Relaxed structures from a DFT study of Ru substituting for Al at the Σ5 (310)[001] symmetric tilt grain boundary in CsCl-type NiAl

They can include metastable forms and reference structures, such as a clean host or a free molecule. Learned potentials proposed many of the starting structures, and made any amorphous part.

A periodic cell (Al83Ni84Ru), relaxed in r2SCAN with the first 24 atoms held:
168
Lattice="8.5913 0 0 0 9.056 0 0 0 26.1439" pbc="T T T"
Ni 0 1.01 0
Ni 2.864 1.01 0
Ni 5.728 1.01 0
Al 1.432 5.395 0
Al 4.296 5.395 0
Al 7.159 5.395 0
Ni 0 7.196 1.179
Ni 2.864 7.196 1.179
Ni 5.728 7.196 1.179
Al 1.432 2.71 1.275
Al 4.296 2.71 1.275
Al 7.159 2.71 1.275
Al 1.432 0.002 1.853
Al 4.296 0.002 1.853
Al 7.159 0.002 1.853
Al 1.432 0.002 24.291
Al 4.296 0.002 24.291
Al 7.159 0.002 24.291
Al 1.432 2.71 24.869
Al 4.296 2.71 24.869
Al 7.159 2.71 24.869
Ni 0 7.196 24.965
Ni 2.864 7.196 24.965
Ni 5.728 7.196 24.965
Ni 0.002 4.565 2.009
Ni 2.862 4.565 2.009
Ni 5.728 4.567 2.008
Al 1.432 6.332 2.914
Al 4.294 6.329 2.913
Al 7.161 6.33 2.914
Ni 0 1.762 2.967
Ni 2.864 1.763 2.967
Ni 5.728 1.759 2.964
Ni 2.867 8.16 3.735
Ni 5.728 8.156 3.737
Ni 8.59 8.16 3.736
Al 4.298 3.608 3.849
Al 7.159 3.608 3.85
Al 1.433 3.607 3.853
Al 1.433 0.873 4.729
Al 4.3 0.873 4.728
Al 7.156 0.872 4.728
Ni 0.004 5.418 4.732
Ni 2.862 5.417 4.732
Ni 5.729 5.419 4.723
Al 1.434 7.24 5.585
Al 4.296 7.235 5.59
Al 7.161 7.236 5.59
Ni 2.869 2.674 5.672
Ni 5.729 2.669 5.673
Ni 8.59 2.674 5.672
Al 4.294 4.493 6.535
Al 7.164 4.494 6.535
Ni 2.878 9.031 6.507
Ni 5.729 9.021 6.53
Ni 8.581 9.031 6.507
Al 1.433 4.491 6.551
Ni 0.011 6.309 7.398
Ni 2.856 6.308 7.399
Ni 5.729 6.31 7.389
Al 4.296 1.749 7.477
Al 7.162 1.748 7.476
Al 1.434 1.754 7.466
Ni 0.001 3.561 8.35
Ni 2.867 3.561 8.35
Ni 5.729 3.572 8.328
Al 1.435 8.143 8.268
Al 4.313 8.117 8.324
Al 7.146 8.117 8.324
Al 4.297 5.388 9.222
Al 7.163 5.388 9.222
Ni 0.014 0.832 9.318
Ni 2.854 0.833 9.319
Ni 5.73 0.834 9.332
Al 1.435 5.377 9.303
Ni 0.023 7.272 9.997
Ni 2.846 7.272 10
Al 1.434 2.632 10.162
Al 4.317 2.65 10.16
Al 7.143 2.65 10.16
Ni 5.731 7.209 10.166
Ni 2.915 4.34 11.055
Ni 8.546 4.34 11.055
Ni 5.73 4.496 11.076
Al 4.291 9.001 11.18
Al 7.17 9 11.18
Al 1.434 8.888 11.266
Al 4.122 6.33 11.787
Al 7.34 6.33 11.786
Ni 0.012 1.766 11.903
Ni 2.856 1.766 11.903
Ni 5.731 1.795 11.914
Ru 1.435 6.269 11.897
Al 1.435 3.715 13.022
Ni 5.731 8.018 13.017
Al 4.3 3.646 13.053
Al 7.163 3.646 13.053
Ni 2.95 8.195 13.167
Ni 8.512 8.195 13.169
Ni 0.001 1.909 14.248
Ni 2.871 1.909 14.248
Ni 5.731 1.934 14.279
Al 1.436 6.431 14.274
Al 4.298 6.411 14.333
Al 7.165 6.411 14.333
Al 1.436 0.066 14.948
Al 4.323 0.059 14.944
Al 7.139 0.059 14.945
Ni 2.884 4.53 15.04
Ni 5.731 4.548 15.045
Ni 8.578 4.529 15.04
Al 1.435 2.779 15.977
Al 4.294 2.773 15.993
Al 7.168 2.773 15.993
Ni 0.012 7.336 16.021
Ni 2.859 7.335 16.021
Ni 5.731 7.321 16.039
Ni 0.005 0.941 16.823
Ni 2.865 0.941 16.823
Ni 5.731 0.929 16.814
Al 1.435 5.472 16.885
Al 4.293 5.474 16.906
Al 7.168 5.474 16.906
Ni 0.004 3.659 17.805
Ni 2.865 3.659 17.806
Ni 5.73 3.663 17.798
Al 1.435 8.204 17.802
Al 4.295 8.204 17.802
Al 7.166 8.204 17.802
Al 1.434 1.831 18.666
Al 4.3 1.828 18.668
Al 7.16 1.828 18.668
Ni 0.005 6.389 18.724
Ni 2.863 6.389 18.724
Ni 5.73 6.388 18.735
Ni 0.004 0.03 19.601
Ni 2.863 0.03 19.601
Ni 5.729 0.027 19.599
Al 1.434 4.562 19.605
Al 4.297 4.562 19.607
Al 7.162 4.561 19.607
Ni 0.002 2.726 20.472
Ni 2.865 2.726 20.473
Ni 5.729 2.729 20.471
Al 1.433 7.289 20.544
Al 4.295 7.29 20.544
Al 7.163 7.289 20.544
Al 1.432 0.909 21.403
Al 4.298 0.91 21.401
Al 7.159 0.91 21.401
Ni 0.002 5.462 21.418
Ni 2.864 5.462 21.418
Ni 5.729 5.463 21.417
Al 1.433 3.639 22.295
Al 4.297 3.639 22.295
Al 7.16 3.639 22.294
Ni 0.001 8.187 22.404
Ni 2.864 8.187 22.404
Ni 5.729 8.186 22.401
Ni 0 1.779 23.172
Ni 2.865 1.779 23.172
Ni 5.728 1.777 23.175
Al 1.432 6.352 23.227
Al 4.296 6.352 23.227
Al 7.16 6.352 23.227
Ni 0 4.577 24.139
Ni 2.864 4.577 24.139
Ni 5.728 4.578 24.138

A periodic cell (Al83Ni84Ru), relaxed in r2SCAN with the first 24 atoms held:
168
Lattice="8.5913 0 0 0 9.056 0 0 0 26.1439" pbc="T T T"
Ni 0 1.01 0
Ni 2.864 1.01 0
Ni 5.728 1.01 0
Al 1.432 5.395 0
Al 4.296 5.395 0
Al 7.159 5.395 0
Ni 0 7.196 1.179
Ni 2.864 7.196 1.179
Ni 5.728 7.196 1.179
Al 1.432 2.71 1.275
Al 4.296 2.71 1.275
Al 7.159 2.71 1.275
Al 1.432 0.002 1.853
Al 4.296 0.002 1.853
Al 7.159 0.002 1.853
Al 1.432 0.002 24.291
Al 4.296 0.002 24.291
Al 7.159 0.002 24.291
Al 1.432 2.71 24.869
Al 4.296 2.71 24.869
Al 7.159 2.71 24.869
Ni 0 7.196 24.965
Ni 2.864 7.196 24.965
Ni 5.728 7.196 24.965
Ni -0.001 4.571 2.009
Ni 2.864 4.571 2.01
Ni 5.727 4.57 2.01
Al 1.432 6.341 2.913
Al 4.296 6.342 2.914
Al 7.16 6.342 2.914
Ni 0 1.768 2.972
Ni 2.863 1.768 2.971
Ni 5.728 1.769 2.971
Ni 0.002 8.175 3.737
Ni 2.864 8.176 3.737
Ni 5.728 8.175 3.736
Al 1.432 3.62 3.854
Al 4.295 3.62 3.853
Al 7.161 3.621 3.853
Al 1.433 0.892 4.742
Al 4.296 0.889 4.742
Al 7.159 0.889 4.743
Ni 0.002 5.442 4.721
Ni 2.865 5.442 4.721
Ni 5.729 5.443 4.727
Al 1.433 7.267 5.588
Al 4.296 7.269 5.59
Al 7.162 7.269 5.59
Ni 0.002 2.697 5.686
Ni 2.864 2.696 5.686
Ni 5.729 2.694 5.676
Ni 0.006 -0.001 6.542
Al 1.433 4.528 6.536
Al 4.296 4.529 6.533
Al 7.162 4.529 6.532
Ni 5.729 9.049 6.545
Ni 2.861 9.055 6.542
Ni 0.003 6.36 7.387
Ni 2.863 6.359 7.387
Ni 5.729 6.364 7.399
Al 1.434 1.792 7.495
Al 4.294 1.781 7.483
Al 7.164 1.781 7.483
Ni 2.872 3.613 8.345
Ni 5.729 3.604 8.325
Ni 8.586 3.612 8.346
Al 1.435 8.156 8.341
Al 4.284 8.163 8.345
Al 7.175 8.163 8.345
Al 1.435 5.432 9.217
Al 4.313 5.447 9.208
Al 7.147 5.447 9.208
Ni 0.021 0.877 9.344
Ni 2.847 0.876 9.344
Ni 5.729 0.875 9.33
Al 4.306 2.696 10.149
Ni 0.024 7.285 10.137
Ni 2.846 7.285 10.138
Ni 5.73 7.321 10.113
Al 7.154 2.695 10.15
Al 1.434 2.761 10.206
Ni 2.968 4.495 10.991
Ni 8.493 4.495 10.99
Ni 5.731 4.48 11.076
Al 4.29 0.014 11.232
Al 7.17 0.015 11.231
Al 1.434 9.036 11.255
Al 1.435 6.209 11.828
Al 4.309 6.35 11.795
Al 7.152 6.35 11.795
Ni 0.021 1.864 11.893
Ni 2.849 1.866 11.89
Ni 5.729 1.884 11.905
Al 4.18 3.684 13.074
Al 7.282 3.684 13.073
Ru 1.434 3.847 13.072
Ni 0 8.013 13.073
Ni 2.869 8.012 13.074
Ni 5.731 8.065 13.073
Ni 5.732 1.883 14.242
Ni 0.02 1.863 14.256
Ni 2.848 1.864 14.254
Al 1.435 6.208 14.318
Al 4.309 6.349 14.351
Al 7.152 6.35 14.352
Al 4.291 0.014 14.915
Al 7.17 0.013 14.916
Al 1.435 9.035 14.892
Ni 5.731 4.479 15.07
Ni 2.967 4.494 15.156
Ni 8.494 4.495 15.158
Al 1.435 2.76 15.94
Al 4.306 2.695 15.995
Al 7.155 2.695 15.997
Ni 0.024 7.283 16.01
Ni 2.846 7.283 16.01
Ni 5.73 7.319 16.035
Ni 0.021 0.875 16.803
Ni 2.848 0.875 16.802
Ni 5.73 0.874 16.817
Al 1.434 5.431 16.93
Al 4.313 5.446 16.938
Al 7.147 5.446 16.938
Ni 2.872 3.612 17.8
Ni 5.729 3.604 17.82
Ni 8.587 3.612 17.801
Al 1.434 8.156 17.805
Al 4.284 8.162 17.801
Al 7.176 8.162 17.801
Al 1.434 1.792 18.65
Al 4.295 1.781 18.662
Al 7.164 1.781 18.662
Ni 5.729 6.363 18.747
Ni 0.003 6.359 18.759
Ni 2.865 6.359 18.759
Al 1.434 4.527 19.609
Al 4.296 4.529 19.613
Al 7.162 4.528 19.613
Ni 5.729 9.049 19.601
Ni 0.006 9.055 19.603
Ni 2.861 9.055 19.603
Ni 0.003 2.696 20.459
Ni 2.865 2.696 20.459
Ni 5.729 2.694 20.469
Al 1.433 7.266 20.557
Al 4.296 7.269 20.555
Al 7.162 7.269 20.555
Al 1.433 0.892 21.403
Al 4.297 0.889 21.402
Al 7.16 0.89 21.402
Ni 0.002 5.441 21.424
Ni 2.864 5.441 21.424
Ni 5.729 5.442 21.417
Al 1.433 3.621 22.291
Al 4.296 3.621 22.291
Al 7.161 3.62 22.291
Ni 0.001 8.176 22.407
Ni 2.863 8.175 22.407
Ni 5.728 8.175 22.407
Ni 0.001 1.768 23.172
Ni 2.864 1.768 23.172
Ni 5.728 1.77 23.172
Al 1.432 6.341 23.232
Al 4.297 6.342 23.23
Al 7.159 6.342 23.23
Ni -0.001 4.571 24.134
Ni 2.865 4.571 24.134
Ni 5.728 4.571 24.135

A periodic cell (Al83Ni84Ru), relaxed in r2SCAN with the first 24 atoms held:
168
Lattice="8.5913 0 0 0 9.056 0 0 0 26.1439" pbc="T T T"
Ni 0 1.01 0
Ni 2.864 1.01 0
Ni 5.728 1.01 0
Al 1.432 5.395 0
Al 4.296 5.395 0
Al 7.159 5.395 0
Ni 0 7.196 1.179
Ni 2.864 7.196 1.179
Ni 5.728 7.196 1.179
Al 1.432 2.71 1.275
Al 4.296 2.71 1.275
Al 7.159 2.71 1.275
Al 1.432 0.002 1.853
Al 4.296 0.002 1.853
Al 7.159 0.002 1.853
Al 1.432 0.002 24.291
Al 4.296 0.002 24.291
Al 7.159 0.002 24.291
Al 1.432 2.71 24.869
Al 4.296 2.71 24.869
Al 7.159 2.71 24.869
Ni 0 7.196 24.965
Ni 2.864 7.196 24.965
Ni 5.728 7.196 24.965
Ni 0.001 4.573 2.007
Ni 2.862 4.573 2.006
Ni 5.728 4.571 2.008
Al 1.433 6.344 2.915
Al 4.296 6.344 2.913
Al 7.16 6.344 2.913
Ni 2.865 1.773 2.967
Ni 5.727 1.772 2.969
Ni 8.59 1.773 2.967
Ni 0.003 8.18 3.741
Ni 2.863 8.18 3.742
Ni 5.729 8.181 3.73
Al 4.296 3.626 3.85
Al 1.433 3.628 3.853
Al 7.161 3.626 3.85
Al 1.432 0.902 4.736
Al 4.292 0.899 4.737
Al 7.164 0.899 4.737
Ni 5.729 5.44 4.719
Ni 0 5.453 4.733
Ni 2.867 5.452 4.733
Al 1.433 7.274 5.593
Al 4.301 7.275 5.583
Al 7.157 7.276 5.583
Ni 2.87 2.707 5.673
Ni 5.729 2.7 5.687
Ni 8.588 2.706 5.674
Ni 0.009 0.004 6.535
Ni 2.857 0.004 6.535
Ni 5.729 0.013 6.512
Al 1.434 4.537 6.533
Al 4.297 4.535 6.532
Al 7.16 4.535 6.532
Ni 2.872 6.374 7.395
Ni 5.729 6.362 7.377
Ni 8.587 6.373 7.394
Al 1.434 1.803 7.474
Al 4.301 1.792 7.491
Al 7.158 1.792 7.491
Ni 2.871 3.627 8.335
Ni 5.729 3.634 8.348
Ni 8.587 3.628 8.335
Al 4.325 8.183 8.314
Al 7.135 8.183 8.313
Al 1.435 8.193 8.372
Al 1.435 5.436 9.206
Al 4.315 5.447 9.222
Al 7.145 5.447 9.222
Ni 2.878 0.888 9.315
Ni 8.581 0.886 9.315
Ni 5.729 0.89 9.378
Ni 2.924 7.259 10.015
Ni 8.537 7.258 10.015
Al 1.434 2.714 10.132
Al 4.293 2.739 10.164
Al 7.167 2.739 10.163
Ni 5.731 7.355 10.152
Ni 0.025 4.541 11.069
Ni 2.845 4.54 11.07
Ni 5.73 4.495 11.075
Al 4.184 0.012 11.268
Al 7.276 0.012 11.268
Ru 1.435 9.038 11.297
Al 4.292 6.37 11.804
Al 7.17 6.37 11.804
Al 1.435 6.495 11.753
Ni 5.73 1.842 11.886
Ni 0.034 1.958 11.892
Ni 2.834 1.957 11.893
Ni 5.731 8.07 13.039
Al 1.435 3.684 13.079
Al 4.305 3.652 13.073
Al 7.157 3.653 13.073
Ni 0 8.006 13.219
Ni 2.871 8.004 13.22
Ni 0.003 1.809 14.243
Ni 2.869 1.81 14.243
Ni 5.732 1.817 14.244
Al 1.435 6.297 14.354
Al 4.317 6.314 14.356
Al 7.147 6.314 14.356
Al 1.435 9.033 14.976
Al 4.32 9.019 14.967
Al 7.143 9.019 14.967
Ni 0.008 4.446 15.085
Ni 2.864 4.446 15.085
Ni 5.731 4.45 15.081
Al 1.435 2.677 15.985
Al 4.301 2.68 15.984
Al 7.162 2.68 15.984
Ni 2.875 7.256 16.04
Ni 8.588 7.256 16.041
Ni 5.731 7.238 16.083
Ni 2.874 0.863 16.827
Ni 5.731 0.858 16.837
Ni 8.587 0.863 16.827
Al 1.435 5.405 16.929
Al 4.296 5.401 16.932
Al 7.165 5.401 16.932
Ni 0.003 3.585 17.797
Ni 2.866 3.585 17.796
Ni 5.73 3.588 17.8
Al 1.435 8.141 17.811
Al 4.296 8.14 17.825
Al 7.165 8.14 17.825
Al 1.434 1.769 18.67
Al 4.297 1.769 18.674
Al 7.163 1.769 18.675
Ni 0.005 6.338 18.748
Ni 2.863 6.337 18.748
Ni 5.729 6.332 18.762
Al 1.434 4.509 19.609
Al 4.294 4.508 19.61
Al 7.165 4.508 19.61
Ni 0.006 9.037 19.617
Ni 2.861 9.037 19.618
Ni 5.729 9.038 19.62
Ni 0.003 2.684 20.472
Ni 2.864 2.683 20.473
Ni 5.729 2.685 20.471
Al 1.433 7.249 20.557
Al 4.294 7.251 20.557
Al 7.164 7.251 20.557
Al 1.433 0.88 21.412
Al 4.295 0.881 21.411
Al 7.161 0.881 21.41
Ni 0.003 5.428 21.422
Ni 2.863 5.428 21.422
Ni 5.729 5.428 21.415
Al 1.433 3.614 22.296
Al 4.296 3.614 22.294
Al 7.161 3.614 22.294
Ni 0.001 8.165 22.409
Ni 2.864 8.165 22.409
Ni 5.728 8.168 22.406
Ni 0 1.764 23.177
Ni 2.864 1.764 23.177
Ni 5.728 1.765 23.177
Al 1.432 6.335 23.233
Al 4.296 6.335 23.231
Al 7.16 6.335 23.23
Ni 0 4.569 24.141
Ni 2.865 4.569 24.14
Ni 5.727 4.569 24.133

A periodic cell (Al83Ni84Ru), relaxed in r2SCAN with the first 24 atoms held:
168
Lattice="8.5913 0 0 0 9.056 0 0 0 26.1439" pbc="T T T"
Ni 0 1.01 0
Ni 2.864 1.01 0
Ni 5.728 1.01 0
Al 1.432 5.395 0
Al 4.296 5.395 0
Al 7.159 5.395 0
Ni 0 7.196 1.179
Ni 2.864 7.196 1.179
Ni 5.728 7.196 1.179
Al 1.432 2.71 1.275
Al 4.296 2.71 1.275
Al 7.159 2.71 1.275
Al 1.432 0.002 1.853
Al 4.296 0.002 1.853
Al 7.159 0.002 1.853
Al 1.432 0.002 24.291
Al 4.296 0.002 24.291
Al 7.159 0.002 24.291
Al 1.432 2.71 24.869
Al 4.296 2.71 24.869
Al 7.159 2.71 24.869
Ni 0 7.196 24.965
Ni 2.864 7.196 24.965
Ni 5.728 7.196 24.965
Ni 2.867 4.571 2.004
Ni 5.728 4.571 2.011
Ni 8.588 4.571 2.005
Al 1.432 6.342 2.91
Al 4.296 6.344 2.91
Al 7.16 6.344 2.91
Ni 0.001 1.771 2.978
Ni 2.863 1.771 2.978
Ni 5.727 1.766 2.969
Ni 0.002 8.177 3.743
Ni 2.863 8.177 3.742
Ni 5.729 8.171 3.74
Al 1.433 3.625 3.847
Al 4.294 3.62 3.85
Al 7.163 3.62 3.85
Al 1.433 0.89 4.743
Al 4.294 0.889 4.74
Al 7.162 0.889 4.74
Ni -0.001 5.448 4.712
Ni 2.867 5.449 4.711
Ni 5.729 5.447 4.723
Al 1.433 7.261 5.591
Al 4.288 7.268 5.591
Al 7.17 7.268 5.592
Ni 0.014 2.687 5.679
Ni 2.853 2.686 5.68
Ni 5.729 2.693 5.667
Ni 0.021 0.002 6.545
Ni 2.846 0.002 6.544
Al 1.434 4.535 6.513
Al 4.305 4.531 6.516
Al 7.152 4.531 6.516
Ni 5.729 9.046 6.527
Ni 0.008 6.345 7.404
Ni 2.859 6.345 7.404
Ni 5.729 6.368 7.388
Al 4.3 1.781 7.471
Al 7.158 1.78 7.47
Al 1.435 1.817 7.576
Ni 5.729 3.61 8.342
Ni 2.907 3.653 8.274
Ni 8.551 3.651 8.273
Al 1.434 8.136 8.338
Al 4.3 8.155 8.327
Al 7.16 8.155 8.327
Al 4.304 5.434 9.219
Al 7.156 5.434 9.218
Ni 2.897 0.818 9.331
Ni 8.562 0.818 9.33
Ni 5.73 0.891 9.327
Al 1.434 5.346 9.264
Al 4.247 2.715 10.123
Al 7.214 2.716 10.123
Ni 0.009 7.264 10.103
Ni 2.861 7.266 10.104
Ni 5.73 7.28 10.095
Ru 1.434 2.723 10.194
Ni 5.731 4.46 11.048
Ni 2.935 4.51 11.126
Ni 8.526 4.51 11.129
Al 1.434 0.043 11.206
Al 4.314 9.032 11.214
Al 7.146 9.032 11.212
Al 1.435 6.362 11.803
Al 4.314 6.352 11.804
Al 7.147 6.353 11.804
Ni 2.955 1.833 11.924
Ni 8.506 1.833 11.923
Ni 5.73 1.871 11.857
Al 1.435 3.618 13.038
Al 4.319 3.659 13.09
Al 7.144 3.658 13.09
Ni 0.002 8.049 13.075
Ni 2.867 8.049 13.076
Ni 5.731 8.018 13.088
Ni 5.731 1.835 14.231
Ni 2.882 1.846 14.267
Ni 8.58 1.846 14.267
Al 1.435 6.335 14.349
Al 4.297 6.336 14.357
Al 7.166 6.337 14.358
Al 1.435 9.043 14.935
Al 4.298 9.036 14.943
Al 7.163 9.036 14.943
Ni 0.005 4.466 15.071
Ni 2.865 4.466 15.072
Ni 5.731 4.481 15.096
Al 1.435 2.701 15.989
Al 4.306 2.704 15.991
Al 7.156 2.703 15.991
Ni 0.006 7.274 16.049
Ni 2.864 7.273 16.048
Ni 5.731 7.271 16.056
Ni 0.001 0.873 16.817
Ni 2.869 0.873 16.817
Ni 5.73 0.872 16.81
Al 1.434 5.419 16.924
Al 4.294 5.423 16.93
Al 7.167 5.423 16.93
Ni 0.003 3.602 17.802
Ni 2.865 3.602 17.802
Ni 5.731 3.608 17.802
Al 1.435 8.156 17.816
Al 4.298 8.155 17.817
Al 7.162 8.155 17.817
Al 1.434 1.78 18.667
Al 4.3 1.78 18.666
Al 7.159 1.779 18.666
Ni 0.004 6.349 18.755
Ni 2.863 6.348 18.754
Ni 5.73 6.348 18.757
Al 1.434 4.519 19.611
Al 4.296 4.52 19.611
Al 7.162 4.52 19.611
Ni 0.001 9.049 19.613
Ni 2.867 9.049 19.612
Ni 5.729 9.046 19.616
Ni 0.001 2.691 20.468
Ni 2.866 2.691 20.468
Ni 5.729 2.693 20.467
Al 1.433 7.262 20.557
Al 4.296 7.261 20.557
Al 7.162 7.261 20.557
Al 1.433 0.887 21.408
Al 4.297 0.887 21.409
Al 7.16 0.887 21.409
Ni 0.002 5.436 21.418
Ni 2.864 5.436 21.419
Ni 5.729 5.437 21.42
Al 1.433 3.618 22.293
Al 4.296 3.619 22.293
Al 7.16 3.619 22.293
Ni 0.001 8.172 22.409
Ni 2.864 8.172 22.409
Ni 5.728 8.171 22.408
Ni 0 1.767 23.176
Ni 2.864 1.768 23.175
Ni 5.728 1.767 23.177
Al 1.432 6.339 23.231
Al 4.295 6.339 23.231
Al 7.16 6.339 23.23
Ni 0.001 4.57 24.137
Ni 2.863 4.57 24.136
Ni 5.728 4.571 24.136

A periodic cell (Al83Ni84Ru, net moment 1.3 μB), relaxed in r2SCAN with the first 24 atoms held:
168
Lattice="8.5913 0 0 0 9.056 0 0 0 26.1439" pbc="T T T"
Ni 0 1.01 0
Ni 2.864 1.01 0
Ni 5.728 1.01 0
Al 1.432 5.395 0
Al 4.296 5.395 0
Al 7.159 5.395 0
Ni 0 7.196 1.179
Ni 2.864 7.196 1.179
Ni 5.728 7.196 1.179
Al 1.432 2.71 1.275
Al 4.296 2.71 1.275
Al 7.159 2.71 1.275
Al 1.432 0.002 1.853
Al 4.296 0.002 1.853
Al 7.159 0.002 1.853
Al 1.432 0.002 24.291
Al 4.296 0.002 24.291
Al 7.159 0.002 24.291
Al 1.432 2.71 24.869
Al 4.296 2.71 24.869
Al 7.159 2.71 24.869
Ni 0 7.196 24.965
Ni 2.864 7.196 24.965
Ni 5.728 7.196 24.965
Ni 0.001 4.572 2.008
Ni 2.862 4.572 2.007
Ni 5.728 4.57 2.009
Al 1.432 6.344 2.915
Al 4.296 6.344 2.913
Al 7.159 6.344 2.913
Ni 2.865 1.772 2.967
Ni 5.727 1.772 2.969
Ni 8.59 1.772 2.967
Ni 0.002 8.179 3.738
Ni 2.864 8.179 3.739
Ni 5.729 8.181 3.731
Al 1.433 3.627 3.853
Al 4.296 3.626 3.851
Al 7.161 3.625 3.851
Al 1.432 0.9 4.736
Al 4.293 0.898 4.736
Al 7.164 0.899 4.736
Ni 5.729 5.44 4.72
Ni 0 5.451 4.731
Ni 2.867 5.451 4.731
Al 1.433 7.274 5.591
Al 4.3 7.275 5.582
Al 7.157 7.276 5.583
Ni 2.869 2.705 5.675
Ni 5.729 2.7 5.687
Ni 8.589 2.705 5.676
Ni 0.007 0.005 6.533
Ni 2.86 0.005 6.532
Ni 5.729 0.013 6.514
Al 1.434 4.537 6.532
Al 4.296 4.535 6.532
Al 7.161 4.535 6.532
Ni 2.872 6.373 7.392
Ni 5.729 6.362 7.378
Ni 8.586 6.372 7.392
Al 1.434 1.8 7.478
Al 4.299 1.792 7.493
Al 7.16 1.792 7.493
Ni -0.001 3.629 8.336
Ni 2.868 3.629 8.336
Ni 5.729 3.635 8.347
Al 4.323 8.182 8.315
Al 7.137 8.182 8.314
Al 1.434 8.185 8.355
Al 1.435 5.441 9.208
Al 4.312 5.45 9.222
Al 7.148 5.45 9.222
Ni 2.873 0.881 9.327
Ni 8.586 0.88 9.328
Ni 5.729 0.89 9.374
Ni 2.92 7.27 10.028
Ni 8.541 7.269 10.027
Al 1.434 2.716 10.139
Ni 5.731 7.349 10.146
Al 4.293 2.741 10.159
Al 7.166 2.74 10.158
Ni 0.023 4.54 11.067
Ni 2.846 4.54 11.068
Ni 5.73 4.499 11.073
Al 4.206 0.016 11.273
Al 7.254 0.016 11.273
Ru 1.435 9.045 11.298
Al 4.293 6.37 11.806
Al 7.168 6.37 11.806
Al 1.435 6.483 11.759
Ni 5.73 1.857 11.886
Ni 0.021 1.96 11.894
Ni 2.846 1.959 11.895
Al 1.435 3.683 13.08
Al 4.305 3.658 13.076
Al 7.158 3.658 13.076
Ni 5.731 8.067 13.052
Ni 2.877 8.004 13.213
Ni 8.585 8.005 13.211
Ni 0.004 1.815 14.247
Ni 2.867 1.816 14.247
Ni 5.731 1.819 14.245
Al 1.435 6.301 14.355
Al 4.316 6.315 14.358
Al 7.148 6.316 14.358
Al 1.435 9.035 14.973
Al 4.318 9.023 14.968
Al 7.145 9.023 14.968
Ni 0.007 4.449 15.087
Ni 2.864 4.449 15.088
Ni 5.731 4.452 15.084
Al 1.435 2.68 15.989
Al 4.3 2.682 15.986
Al 7.162 2.682 15.985
Ni 2.874 7.259 16.041
Ni 8.588 7.259 16.042
Ni 5.731 7.242 16.082
Ni 2.873 0.865 16.828
Ni 5.731 0.86 16.838
Ni 8.588 0.864 16.828
Al 1.435 5.408 16.931
Al 4.296 5.404 16.933
Al 7.165 5.404 16.933
Ni 0.003 3.587 17.799
Ni 2.866 3.588 17.799
Ni 5.73 3.59 17.801
Al 1.435 8.143 17.812
Al 4.296 8.142 17.825
Al 7.165 8.142 17.825
Al 1.434 1.771 18.672
Al 4.297 1.771 18.675
Al 7.163 1.771 18.675
Ni 0.005 6.339 18.75
Ni 2.863 6.339 18.75
Ni 5.729 6.335 18.762
Al 1.434 4.511 19.611
Al 4.295 4.51 19.612
Al 7.164 4.51 19.612
Ni 0.006 9.039 19.617
Ni 2.861 9.039 19.618
Ni 5.729 9.039 19.62
Ni 0.003 2.685 20.473
Ni 2.865 2.685 20.473
Ni 5.729 2.686 20.472
Al 1.433 7.251 20.558
Al 4.295 7.252 20.558
Al 7.163 7.252 20.558
Al 1.433 0.881 21.412
Al 4.295 0.882 21.411
Al 7.161 0.882 21.411
Ni 0.003 5.429 21.423
Ni 2.863 5.429 21.423
Ni 5.729 5.429 21.416
Al 1.433 3.615 22.296
Al 4.296 3.615 22.295
Al 7.16 3.615 22.295
Ni 0.001 8.166 22.409
Ni 2.864 8.166 22.409
Ni 5.728 8.168 22.407
Ni 0 1.764 23.178
Ni 2.864 1.764 23.177
Ni 5.728 1.765 23.177
Al 1.432 6.335 23.233
Al 4.296 6.336 23.231
Al 7.16 6.336 23.231
Ni 0 4.569 24.141
Ni 2.865 4.569 24.14
Ni 5.727 4.569 24.134
